Relaxed surfaces of Sr3Au11 (Immm)

Miller indices refer to the conventional cell with roughly a = 4.7 Å, b = 10.0 Å, c = 13.9 Å. A slab's termination, or an adsorbate's site, needn't be the most stable one. Unless it was free, the lattice is the bulk crystal's, which may come from another functional.

A (123) slab (44 Au and 12 Sr atoms), relaxed in r2SCAN with the first 28 atoms held:
56
Lattice="8.7677 0 0 -3.3095 13.1333 0 0 0 25.0561" pbc="T T F"
Au 8.518 0.351 10.411
Au 0.397 9.089 10.464
Au 0.661 11.833 10.677
Au 5.752 0.931 10.881
Sr -0.873 6.146 10.949
Au 2.641 4.913 10.987
Au 5.23 3.883 11.173
Sr 3.576 10.45 11.173
Sr 2.566 1.62 11.397
Au 7.82 2.852 11.358
Au 4.709 6.835 11.464
Au -2.277 9.066 11.668
Au 1.942 7.415 11.935
Au -2.014 11.81 11.882
Au 0.943 3.834 13.121
Au 1.589 12.572 13.174
Au 5.162 2.183 13.388
Au 6.944 4.414 13.592
Au 3.833 8.397 13.698
Sr 0.319 9.629 13.66
Sr 8.077 0.799 13.883
Au 6.422 7.366 13.883
Sr 3.758 5.103 14.107
Au 0.244 6.335 14.069
Au 5.901 10.318 14.175
Au -1.085 12.55 14.379
Au 2.488 2.16 14.592
Au 3.134 10.898 14.645
Au -0.418 8.553 7.857
Au -1.015 5.902 7.967
Au 4.05 9.92 8.125
Au 1.331 10.607 8.181
Sr 6.836 2.619 8.306
Au 4.015 0.523 8.523
Au 1.409 1.496 8.451
Sr 2.422 7.141 8.633
Au 3.551 3.254 8.738
Sr -1.885 11.311 8.684
Au 3.266 12.497 8.664
Au 5.179 5.417 8.865
Au 0.816 4.181 9
Au 5.812 8.086 9.033
Au 5.841 3.163 16.023
Au 2.069 7.068 16.056
Au 6.474 5.832 16.191
Au -0.666 7.995 16.319
Sr 0.463 4.108 16.423
Au 5.078 11.885 16.392
Sr 1.461 13.072 16.373
Au -1.13 10.726 16.533
Au 1.476 9.753 16.605
Sr 4.817 8.63 16.75
Au 1.554 0.642 16.875
Au 7.603 1.329 16.931
Au 3.9 5.347 17.089
Au 3.303 2.696 17.199

A (123) slab with CO2H added as an adsorbate (44 Au, 1 C, 1 H, 2 O and 12 Sr atoms), relaxed in r2SCAN with the first 28 atoms held:
60
Lattice="8.7677 0 0 -3.3095 13.1333 0 0 0 25.0561" pbc="T T F"
Au -0.418 8.553 6.607
Au -1.015 5.902 6.717
Au 4.05 9.92 6.875
Au 1.331 10.607 6.931
Sr 6.836 2.619 7.056
Au 1.409 1.496 7.201
Au 4.015 0.523 7.273
Sr 2.422 7.141 7.383
Sr -1.885 11.311 7.434
Au 3.266 12.497 7.414
Au 3.551 3.254 7.488
Au 5.179 5.417 7.615
Au 0.816 4.181 7.75
Au 5.812 8.086 7.783
Au 8.518 0.351 9.161
Au 0.397 9.089 9.214
Au 0.661 11.833 9.427
Au 5.752 0.931 9.631
Au 2.641 4.913 9.737
Sr -0.873 6.146 9.699
Au 5.23 3.883 9.923
Sr 3.576 10.45 9.923
Sr 2.566 1.62 10.147
Au 7.82 2.852 10.108
Au 4.709 6.835 10.214
Au -2.277 9.066 10.418
Au -2.014 11.81 10.632
Au 1.942 7.415 10.685
Au 0.944 3.864 11.822
Au 1.508 12.649 11.959
Au 5.135 2.237 12.256
Sr 0.322 9.634 12.413
Sr 8.004 0.76 12.465
Au 6.992 4.316 12.458
Au 6.371 7.353 12.594
Au 3.714 8.397 12.578
Sr 3.754 5.147 12.771
Au 0.241 6.353 12.811
Au 5.827 10.263 12.847
Au -1.098 12.528 13.146
Au 2.437 2.152 13.289
Au 3.142 11.028 13.38
Au 2.123 7.148 14.749
Au 5.79 3.24 14.885
Au 6.471 5.888 14.941
Au -0.59 7.971 14.998
Au 5.19 11.983 14.961
Sr 0.449 4.13 15.138
Au -1.183 10.635 15.192
Sr 1.386 13.06 15.234
Au 7.547 1.339 15.549
Au 1.51 0.769 15.636
Sr 4.872 8.661 15.642
Au 3.886 5.372 15.776
Au 3.265 2.747 15.932
Au 1.291 9.681 15.883
C 2.771 10.552 17.001
O 2.55 11.868 17.339
O 3.809 10.046 17.423
H 3.35 12.198 17.793

A (123) slab (44 Au and 12 Sr atoms), relaxed in r2SCAN with the first 28 atoms held:
56
Lattice="8.7677 0 0 -3.3095 13.1333 0 0 0 25.0561" pbc="T T F"
Au -0.418 8.553 6.607
Au -1.015 5.902 6.717
Au 4.05 9.92 6.875
Au 1.331 10.607 6.931
Sr 6.836 2.619 7.056
Au 1.409 1.496 7.201
Au 4.015 0.523 7.273
Sr 2.422 7.141 7.383
Sr -1.885 11.311 7.434
Au 3.266 12.497 7.414
Au 3.551 3.254 7.488
Au 5.179 5.417 7.615
Au 0.816 4.181 7.75
Au 5.812 8.086 7.783
Au 8.518 0.351 9.161
Au 0.397 9.089 9.214
Au 0.661 11.833 9.427
Au 5.752 0.931 9.631
Au 2.641 4.913 9.737
Sr -0.873 6.146 9.699
Au 5.23 3.883 9.923
Sr 3.576 10.45 9.923
Sr 2.566 1.62 10.147
Au 7.82 2.852 10.108
Au 4.709 6.835 10.214
Au -2.277 9.066 10.418
Au -2.014 11.81 10.632
Au 1.942 7.415 10.685
Au 0.931 3.881 11.825
Au 1.574 12.609 11.949
Au 5.141 2.218 12.269
Au 6.975 4.336 12.44
Sr 0.315 9.631 12.416
Sr 8.022 0.713 12.51
Au 3.771 8.427 12.472
Au 6.391 7.371 12.605
Sr 3.731 5.168 12.785
Au 0.232 6.361 12.876
Au 5.829 10.331 12.867
Au -1.073 12.526 13.124
Au 2.419 2.156 13.291
Au 3.133 10.978 13.492
Au 2.081 7.107 14.829
Au 5.785 3.245 14.88
Au 6.476 5.89 14.939
Sr 0.432 4.095 15.143
Au -0.651 8.016 15.09
Au 5.113 11.917 15.142
Sr 1.393 13.113 15.153
Au -1.155 10.717 15.277
Au 1.462 9.789 15.382
Sr 4.823 8.672 15.511
Au 1.508 0.705 15.601
Au 7.543 1.336 15.581
Au 3.905 5.357 15.789
Au 3.24 2.731 15.927

A (123) slab with CO2H added as an adsorbate (44 Au, 1 C, 1 H, 2 O and 12 Sr atoms), relaxed in r2SCAN with the first 28 atoms held:
60
Lattice="8.7677 0 0 -3.3095 13.1333 0 0 0 25.0561" pbc="T T F"
Au -0.418 8.553 6.607
Au -1.015 5.902 6.717
Au 4.05 9.92 6.875
Au 1.331 10.607 6.931
Sr 6.836 2.619 7.056
Au 1.409 1.496 7.201
Au 4.015 0.523 7.273
Sr 2.422 7.141 7.383
Sr -1.885 11.311 7.434
Au 3.266 12.497 7.414
Au 3.551 3.254 7.488
Au 5.179 5.417 7.615
Au 0.816 4.181 7.75
Au 5.812 8.086 7.783
Au 8.518 0.351 9.161
Au 0.397 9.089 9.214
Au 0.661 11.833 9.427
Au 5.752 0.931 9.631
Au 2.641 4.913 9.737
Sr -0.873 6.146 9.699
Au 5.23 3.883 9.923
Sr 3.576 10.45 9.923
Sr 2.566 1.62 10.147
Au 7.82 2.852 10.108
Au 4.709 6.835 10.214
Au -2.277 9.066 10.418
Au -2.014 11.81 10.632
Au 1.942 7.415 10.685
Au 0.932 3.865 11.828
Au 1.549 12.65 11.974
Au 5.143 2.247 12.25
Au 6.972 4.366 12.427
Sr 0.289 9.647 12.355
Sr 8.021 0.749 12.473
Au 6.374 7.362 12.597
Au 3.729 8.394 12.561
Sr 3.743 5.152 12.776
Au 0.23 6.362 12.833
Au 5.827 10.266 12.862
Au -1.055 12.546 13.131
Au 2.451 2.171 13.284
Au 3.145 11.008 13.435
Au 2.113 7.08 14.766
Au 5.821 3.236 14.872
Au 6.464 5.884 14.939
Au 5.223 11.981 14.971
Sr 0.45 4.112 15.144
Au -0.655 7.967 15.058
Au 1.43 9.722 15.221
Au -1.132 10.68 15.205
Sr 1.469 12.997 15.439
Au 7.596 1.347 15.532
Au 1.553 0.758 15.617
Sr 4.779 8.757 15.744
Au 3.908 5.362 15.792
Au 3.297 2.739 15.914
O 2.395 11.841 17.318
O 3.761 10.07 17.43
C 3.187 11.078 17.915
H 3.403 11.309 18.974

A (123) slab with H added as an adsorbate (44 Au, 1 H and 12 Sr atoms), relaxed in r2SCAN with the first 28 atoms held:
57
Lattice="8.7677 0 0 -3.3095 13.1333 0 0 0 25.0561" pbc="T T F"
Au -0.418 8.553 6.607
Au -1.015 5.902 6.717
Au 4.05 9.92 6.875
Au 1.331 10.607 6.931
Sr 6.836 2.619 7.056
Au 1.409 1.496 7.201
Au 4.015 0.523 7.273
Sr 2.422 7.141 7.383
Sr -1.885 11.311 7.434
Au 3.266 12.497 7.414
Au 3.551 3.254 7.488
Au 5.179 5.417 7.615
Au 0.816 4.181 7.75
Au 5.812 8.086 7.783
Au 8.518 0.351 9.161
Au 0.397 9.089 9.214
Au 0.661 11.833 9.427
Au 5.752 0.931 9.631
Au 2.641 4.913 9.737
Sr -0.873 6.146 9.699
Au 5.23 3.883 9.923
Sr 3.576 10.45 9.923
Sr 2.566 1.62 10.147
Au 7.82 2.852 10.108
Au 4.709 6.835 10.214
Au -2.277 9.066 10.418
Au -2.014 11.81 10.632
Au 1.942 7.415 10.685
Au 0.945 3.868 11.828
Au 1.506 12.667 11.951
Au 5.147 2.244 12.269
Sr 0.334 9.634 12.417
Sr 8.022 0.761 12.48
Au 6.993 4.328 12.462
Au 3.739 8.39 12.536
Au 6.383 7.358 12.607
Sr 3.754 5.145 12.779
Au 0.242 6.357 12.832
Au 5.862 10.265 12.862
Au -1.087 12.512 13.138
Au 2.428 2.139 13.289
Au 3.172 11.025 13.301
Au 2.096 7.08 14.799
Au 5.826 3.24 14.897
Au 6.473 5.911 14.967
Au -0.599 8.007 15.022
Au 5.153 11.931 15.014
Sr 0.456 4.107 15.145
Au -1.143 10.678 15.246
Sr 1.448 13.015 15.19
Sr 4.776 8.696 15.545
Au 1.55 0.684 15.629
Au 7.58 1.321 15.568
Au 1.405 9.728 15.701
Au 3.904 5.331 15.785
Au 3.289 2.693 15.911
H 2.77 10.43 16.279

A (123) slab with H added as an adsorbate (44 Au, 1 H and 12 Sr atoms), relaxed in r2SCAN with the first 28 atoms held:
57
Lattice="8.7677 0 0 -3.3095 13.1333 0 0 0 25.0561" pbc="T T F"
Au -0.418 8.553 6.607
Au -1.015 5.902 6.717
Au 4.05 9.92 6.875
Au 1.331 10.607 6.931
Sr 6.836 2.619 7.056
Au 1.409 1.496 7.201
Au 4.015 0.523 7.273
Sr 2.422 7.141 7.383
Sr -1.885 11.311 7.434
Au 3.266 12.497 7.414
Au 3.551 3.254 7.488
Au 5.179 5.417 7.615
Au 0.816 4.181 7.75
Au 5.812 8.086 7.783
Au 8.518 0.351 9.161
Au 0.397 9.089 9.214
Au 0.661 11.833 9.427
Au 5.752 0.931 9.631
Au 2.641 4.913 9.737
Sr -0.873 6.146 9.699
Au 5.23 3.883 9.923
Sr 3.576 10.45 9.923
Sr 2.566 1.62 10.147
Au 7.82 2.852 10.108
Au 4.709 6.835 10.214
Au -2.277 9.066 10.418
Au -2.014 11.81 10.632
Au 1.942 7.415 10.685
Au 0.944 3.906 11.82
Au 1.574 12.617 11.936
Au 5.16 2.222 12.309
Au 6.978 4.34 12.419
Sr 0.306 9.622 12.43
Sr 8.031 0.691 12.493
Au 3.738 8.394 12.53
Au 6.358 7.364 12.575
Sr 3.75 5.138 12.805
Au 5.812 10.337 12.849
Au 0.185 6.347 12.948
Au -1.058 12.514 13.108
Au 2.402 2.142 13.275
Au 3.128 10.982 13.466
Au 2.065 7.17 14.724
Au 5.797 3.298 14.938
Au 6.576 5.933 14.917
Sr 4.728 0.022 15.12
Sr 0.418 4.046 15.138
Au -0.642 8.11 15.138
Au 5.071 11.912 15.147
Au -1.155 10.796 15.317
Au 1.476 9.868 15.399
Sr 4.873 8.708 15.512
Au 1.527 0.661 15.59
Au 7.562 1.361 15.552
Au 3.214 2.739 15.912
Au 4.078 5.307 15.868
H 3.029 6.682 16.158

A (123) slab with CO added as an adsorbate (44 Au, 1 C, 1 O and 12 Sr atoms), relaxed in r2SCAN with the first 28 atoms held:
58
Lattice="8.7677 0 0 -3.3095 13.1333 0 0 0 25.0561" pbc="T T F"
Au -0.418 8.553 6.607
Au -1.015 5.902 6.717
Au 4.05 9.92 6.875
Au 1.331 10.607 6.931
Sr 6.836 2.619 7.056
Au 1.409 1.496 7.201
Au 4.015 0.523 7.273
Sr 2.422 7.141 7.383
Sr -1.885 11.311 7.434
Au 3.266 12.497 7.414
Au 3.551 3.254 7.488
Au 5.179 5.417 7.615
Au 0.816 4.181 7.75
Au 5.812 8.086 7.783
Au 8.518 0.351 9.161
Au 0.397 9.089 9.214
Au 0.661 11.833 9.427
Au 5.752 0.931 9.631
Au 2.641 4.913 9.737
Sr -0.873 6.146 9.699
Au 5.23 3.883 9.923
Sr 3.576 10.45 9.923
Sr 2.566 1.62 10.147
Au 7.82 2.852 10.108
Au 4.709 6.835 10.214
Au -2.277 9.066 10.418
Au -2.014 11.81 10.632
Au 1.942 7.415 10.685
Au 0.936 3.883 11.823
Au 1.573 12.612 11.947
Au 5.141 2.22 12.27
Au 6.978 4.337 12.432
Sr 0.33 9.635 12.418
Sr 8.021 0.72 12.494
Au 3.756 8.415 12.501
Au 6.388 7.379 12.603
Sr 3.748 5.155 12.777
Au 0.224 6.36 12.861
Au 5.842 10.301 12.864
Au -1.076 12.529 13.127
Au 2.422 2.157 13.285
Au 3.145 10.993 13.479
Au 2.117 7.1 14.772
Au 5.831 3.252 14.881
Au 6.514 5.902 14.93
Sr 4.715 0.002 15.146
Sr 0.45 4.102 15.146
Au -0.587 8.01 15.084
Au 5.193 11.931 15.082
Au -1.089 10.702 15.25
Au 1.524 9.787 15.495
Au 1.543 0.739 15.617
Au 7.568 1.32 15.563
Sr 4.824 8.698 15.571
Au 3.947 5.382 15.778
Au 3.274 2.765 15.91
C 3.069 10.152 17.219
O 2.677 10.847 18.049

A (123) slab with CO added as an adsorbate (44 Au, 1 C, 1 O and 12 Sr atoms), relaxed in r2SCAN with the first 28 atoms held:
58
Lattice="8.7677 0 0 -3.3095 13.1333 0 0 0 25.0561" pbc="T T F"
Au -0.418 8.553 6.607
Au -1.015 5.902 6.717
Au 4.05 9.92 6.875
Au 1.331 10.607 6.931
Sr 6.836 2.619 7.056
Au 1.409 1.496 7.201
Au 4.015 0.523 7.273
Sr 2.422 7.141 7.383
Sr -1.885 11.311 7.434
Au 3.266 12.497 7.414
Au 3.551 3.254 7.488
Au 5.179 5.417 7.615
Au 0.816 4.181 7.75
Au 5.812 8.086 7.783
Au 8.518 0.351 9.161
Au 0.397 9.089 9.214
Au 0.661 11.833 9.427
Au 5.752 0.931 9.631
Au 2.641 4.913 9.737
Sr -0.873 6.146 9.699
Au 5.23 3.883 9.923
Sr 3.576 10.45 9.923
Sr 2.566 1.62 10.147
Au 7.82 2.852 10.108
Au 4.709 6.835 10.214
Au -2.277 9.066 10.418
Au -2.014 11.81 10.632
Au 1.942 7.415 10.685
Au 0.937 3.87 11.831
Au 1.607 12.602 11.94
Au 5.144 2.213 12.265
Sr 0.319 9.634 12.407
Sr 8.043 0.715 12.518
Au 6.983 4.322 12.452
Au 3.782 8.425 12.464
Au 6.404 7.378 12.602
Sr 3.736 5.167 12.774
Au 0.236 6.354 12.876
Au 5.836 10.343 12.864
Au -1.035 12.532 13.097
Au 2.433 2.167 13.318
Au 3.139 10.963 13.49
Au 2.096 7.12 14.811
Au 5.76 3.233 14.886
Au 6.496 5.879 14.92
Au -0.651 8.031 15.073
Sr 1.426 13.117 15.148
Sr 0.447 4.117 15.197
Au 5.09 11.907 15.153
Au -1.151 10.743 15.272
Au 1.458 9.798 15.376
Sr 4.841 8.667 15.504
Au 1.543 0.637 15.588
Au 7.574 1.353 15.578
Au 3.924 5.369 15.773
Au 3.227 2.73 15.977
C 1.683 3.646 17.687
O 2.015 3.51 18.77

A (123) slab with CO added as an adsorbate (44 Au, 1 C, 1 O and 12 Sr atoms), relaxed in r2SCAN with the first 28 atoms held:
58
Lattice="8.7677 0 0 -3.3095 13.1333 0 0 0 25.0561" pbc="T T F"
Au -0.418 8.553 6.607
Au -1.015 5.902 6.717
Au 4.05 9.92 6.875
Au 1.331 10.607 6.931
Sr 6.836 2.619 7.056
Au 1.409 1.496 7.201
Au 4.015 0.523 7.273
Sr 2.422 7.141 7.383
Sr -1.885 11.311 7.434
Au 3.266 12.497 7.414
Au 3.551 3.254 7.488
Au 5.179 5.417 7.615
Au 0.816 4.181 7.75
Au 5.812 8.086 7.783
Au 8.518 0.351 9.161
Au 0.397 9.089 9.214
Au 0.661 11.833 9.427
Au 5.752 0.931 9.631
Au 2.641 4.913 9.737
Sr -0.873 6.146 9.699
Au 5.23 3.883 9.923
Sr 3.576 10.45 9.923
Sr 2.566 1.62 10.147
Au 7.82 2.852 10.108
Au 4.709 6.835 10.214
Au -2.277 9.066 10.418
Au -2.014 11.81 10.632
Au 1.942 7.415 10.685
Au 0.938 3.89 11.811
Au 1.62 12.579 11.953
Au 5.134 2.201 12.267
Sr 0.315 9.636 12.429
Sr 8.022 0.715 12.505
Au 6.988 4.304 12.451
Au 3.76 8.416 12.496
Au 6.391 7.389 12.599
Sr 3.754 5.155 12.764
Au 0.224 6.364 12.845
Au 5.774 10.36 12.842
Au -1.065 12.557 13.103
Au 2.423 2.181 13.287
Au 3.07 10.921 13.597
Au 2.126 7.184 14.731
Au 5.792 3.27 14.887
Au 6.501 5.905 14.921
Sr 4.695 0.029 15.144
Sr 0.452 4.139 15.139
Au -0.608 8.026 15.056
Au 5.13 11.959 15.094
Au -1.141 10.73 15.203
Au 1.513 0.75 15.594
Au 7.549 1.363 15.576
Sr 4.89 8.684 15.563
Au 1.429 9.812 15.66
Au 3.902 5.406 15.751
Au 3.247 2.776 15.924
C 2.557 9.886 17.401
O 3.591 9.456 17.73
